Relaxed structures: Sr4Mg2Sb3As

In Sr4Mg2Sb3As, every Sr atom was replaced by Ca or Ba. Each began in the structure of Sr4Mg2Sb3As, and the atoms and the lattice relaxed within its symmetry.

Sr4Mg2Sb3As (Cm), relaxed in mBEEF (VASP):
{"group": "Cm", "cell": {"a": 17.524, "b": 4.662, "c": 8.135, "beta": 90.36}, "sites": [["As", "2a", 0.3331, 0.5, 0.7694], ["Mg", "2a", 0.0926, 0.5, 0.3508], ["Mg", "2a", 0.4033, 0, 0.8465], ["Sb", "2a", 0.0632, 0.5, 0.7078], ["Sb", "2a", 0.1732, 0, 0.2654], ["Sb", "2a", 0.4352, 0, 0.2074], ["Sr", "2a", 0.0331, 0, 0.0013], ["Sr", "2a", 0.2106, 0, 0.6659], ["Sr", "2a", 0.2952, 0.5, 0.1434], ["Sr", "2a", 0.4604, 0.5, 0.5066]]}

Sr4Mg2Sb3As (Cm), relaxed in WC (SIESTA):
{"group": "Cm", "cell": {"a": 17.281, "b": 4.648, "c": 7.986, "beta": 90.37}, "sites": [["As", "2a", 0.3315, 0.5, 0.7646], ["Mg", "2a", 0.0931, 0.5, 0.3503], ["Mg", "2a", 0.4031, 0, 0.8452], ["Sb", "2a", 0.0662, 0.5, 0.7133], ["Sb", "2a", 0.1745, 0, 0.2605], ["Sb", "2a", 0.4324, 0, 0.2123], ["Sr", "2a", 0.0313, 0, 0.0021], ["Sr", "2a", 0.2114, 0, 0.6655], ["Sr", "2a", 0.2943, 0.5, 0.1435], ["Sr", "2a", 0.4622, 0.5, 0.507]]}

Ca4Mg2Sb3As (Cm), relaxed in PBEsol (our DFT code):
{"group": "Cm", "cell": {"a": 16.765, "b": 4.502, "c": 7.486, "beta": 90.2}, "sites": [["As", "2a", 0.326, 0.5, 0.7529], ["Ca", "2a", 0.0287, 0, 0.0073], ["Ca", "2a", 0.2075, 0, 0.6717], ["Ca", "2a", 0.2988, 0.5, 0.146], ["Ca", "2a", 0.4643, 0.5, 0.5123], ["Mg", "2a", 0.0968, 0.5, 0.3453], ["Mg", "2a", 0.3992, 0, 0.8404], ["Sb", "2a", 0.0666, 0.5, 0.7222], ["Sb", "2a", 0.1804, 0, 0.2446], ["Sb", "2a", 0.4317, 0, 0.2216]]}

Ca4Mg2Sb3As (Cm), relaxed in mBEEF (VASP):
{"group": "Cm", "cell": {"a": 16.974, "b": 4.527, "c": 7.705, "beta": 90.43}, "sites": [["As", "2a", 0.328, 0.5, 0.7582], ["Ca", "2a", 0.0309, 0, 0.0071], ["Ca", "2a", 0.2075, 0, 0.6702], ["Ca", "2a", 0.2979, 0.5, 0.1419], ["Ca", "2a", 0.462, 0.5, 0.5104], ["Mg", "2a", 0.0958, 0.5, 0.3482], ["Mg", "2a", 0.4004, 0, 0.8422], ["Sb", "2a", 0.0647, 0.5, 0.7169], ["Sb", "2a", 0.179, 0, 0.2537], ["Sb", "2a", 0.4336, 0, 0.2156]]}

Ca4Mg2Sb3As (Cm), relaxed in WC (SIESTA):
{"group": "Cm", "cell": {"a": 16.809, "b": 4.523, "c": 7.488, "beta": 90.18}, "sites": [["As", "2a", 0.3259, 0.5, 0.7518], ["Ca", "2a", 0.0281, 0, 0.0081], ["Ca", "2a", 0.2078, 0, 0.6702], ["Ca", "2a", 0.2986, 0.5, 0.1455], ["Ca", "2a", 0.4646, 0.5, 0.5134], ["Mg", "2a", 0.0966, 0.5, 0.345], ["Mg", "2a", 0.3995, 0, 0.8405], ["Sb", "2a", 0.0675, 0.5, 0.724], ["Sb", "2a", 0.1804, 0, 0.2422], ["Sb", "2a", 0.4309, 0, 0.2235]]}

Ba4Mg2Sb3As (Cm), relaxed in PBEsol (our DFT code):
{"group": "Cm", "cell": {"a": 17.759, "b": 4.757, "c": 8.463, "beta": 90.63}, "sites": [["As", "2a", 0.335, 0.5, 0.7767], ["Ba", "2a", 0.0368, 0, 0.9966], ["Ba", "2a", 0.212, 0, 0.6675], ["Ba", "2a", 0.2933, 0.5, 0.1443], ["Ba", "2a", 0.457, 0.5, 0.5013], ["Mg", "2a", 0.0911, 0.5, 0.3536], ["Mg", "2a", 0.4053, 0, 0.8482], ["Sb", "2a", 0.0617, 0.5, 0.7005], ["Sb", "2a", 0.1708, 0, 0.277], ["Sb", "2a", 0.4369, 0, 0.1989]]}

Ba4Mg2Sb3As (Cm), relaxed in mBEEF (VASP):
{"group": "Cm", "cell": {"a": 18.066, "b": 4.798, "c": 8.582, "beta": 90.51}, "sites": [["As", "2a", 0.3366, 0.5, 0.7789], ["Ba", "2a", 0.0368, 0, 0.9975], ["Ba", "2a", 0.2118, 0, 0.6652], ["Ba", "2a", 0.2937, 0.5, 0.144], ["Ba", "2a", 0.4571, 0.5, 0.5028], ["Mg", "2a", 0.0905, 0.5, 0.3534], ["Mg", "2a", 0.4058, 0, 0.8489], ["Sb", "2a", 0.0606, 0.5, 0.6985], ["Sb", "2a", 0.1692, 0, 0.2775], ["Sb", "2a", 0.4379, 0, 0.1977]]}

Ba4Mg2Sb3As (Cm), relaxed in WC (SIESTA):
{"group": "Cm", "cell": {"a": 17.732, "b": 4.779, "c": 8.447, "beta": 90.51}, "sites": [["As", "2a", 0.3355, 0.5, 0.775], ["Ba", "2a", 0.0352, 0, 0.9975], ["Ba", "2a", 0.2139, 0, 0.664], ["Ba", "2a", 0.2914, 0.5, 0.1423], ["Ba", "2a", 0.4588, 0.5, 0.5023], ["Mg", "2a", 0.0905, 0.5, 0.3536], ["Mg", "2a", 0.4059, 0, 0.8485], ["Sb", "2a", 0.0644, 0.5, 0.7038], ["Sb", "2a", 0.1701, 0, 0.2748], ["Sb", "2a", 0.4342, 0, 0.2027]]}

Ca4Mg2Sb3As (Cm), held on the lattice of Sr4Mg2Sb3As, relaxed in r2SCAN (our DFT code):
{"group": "Cm", "cell": {"a": 17.486, "b": 4.664, "c": 8.101, "beta": 90.39}, "sites": [["As", "2a", 0.3292, 0.5, 0.7655], ["Ca", "2a", 0.0338, 0, 0.0089], ["Ca", "2a", 0.2072, 0, 0.659], ["Ca", "2a", 0.299, 0.5, 0.1367], ["Ca", "2a", 0.4589, 0.5, 0.5157], ["Mg", "2a", 0.095, 0.5, 0.3501], ["Mg", "2a", 0.401, 0, 0.8464], ["Sb", "2a", 0.062, 0.5, 0.7122], ["Sb", "2a", 0.1781, 0, 0.2587], ["Sb", "2a", 0.4358, 0, 0.2112]]}

Ca4Mg2Sb3As (Cm), held on the lattice of Sr4Mg2Sb3As, relaxed in PBEsol (our DFT code):
{"group": "Cm", "cell": {"a": 17.267, "b": 4.631, "c": 7.985, "beta": 90.4}, "sites": [["As", "2a", 0.3281, 0.5, 0.7628], ["Ca", "2a", 0.0328, 0, 0.0091], ["Ca", "2a", 0.2075, 0, 0.6605], ["Ca", "2a", 0.2986, 0.5, 0.1365], ["Ca", "2a", 0.4599, 0.5, 0.515], ["Mg", "2a", 0.0952, 0.5, 0.3496], ["Mg", "2a", 0.4009, 0, 0.8458], ["Sb", "2a", 0.0634, 0.5, 0.7148], ["Sb", "2a", 0.1793, 0, 0.2566], ["Sb", "2a", 0.4344, 0, 0.2136]]}

Ca4Mg2Sb3As (Cm), held on the lattice of Sr4Mg2Sb3As, relaxed in mBEEF (VASP):
{"group": "Cm", "cell": {"a": 17.524, "b": 4.662, "c": 8.135, "beta": 90.36}, "sites": [["As", "2a", 0.3296, 0.5, 0.7668], ["Ca", "2a", 0.0332, 0, 0.0069], ["Ca", "2a", 0.208, 0, 0.6585], ["Ca", "2a", 0.3, 0.5, 0.1374], ["Ca", "2a", 0.459, 0.5, 0.5149], ["Mg", "2a", 0.0943, 0.5, 0.3503], ["Mg", "2a", 0.4012, 0, 0.8468], ["Sb", "2a", 0.0617, 0.5, 0.7114], ["Sb", "2a", 0.1772, 0, 0.2603], ["Sb", "2a", 0.4358, 0, 0.2111]]}

Ca4Mg2Sb3As (Cm), held on the lattice of Sr4Mg2Sb3As, relaxed in WC (SIESTA):
{"group": "Cm", "cell": {"a": 17.282, "b": 4.648, "c": 7.985, "beta": 90.37}, "sites": [["As", "2a", 0.3276, 0.5, 0.7614], ["Ca", "2a", 0.0328, 0, 0.0093], ["Ca", "2a", 0.2084, 0, 0.6587], ["Ca", "2a", 0.298, 0.5, 0.1363], ["Ca", "2a", 0.4598, 0.5, 0.5155], ["Mg", "2a", 0.095, 0.5, 0.3501], ["Mg", "2a", 0.401, 0, 0.846], ["Sb", "2a", 0.0644, 0.5, 0.7167], ["Sb", "2a", 0.1794, 0, 0.255], ["Sb", "2a", 0.4335, 0, 0.2155]]}
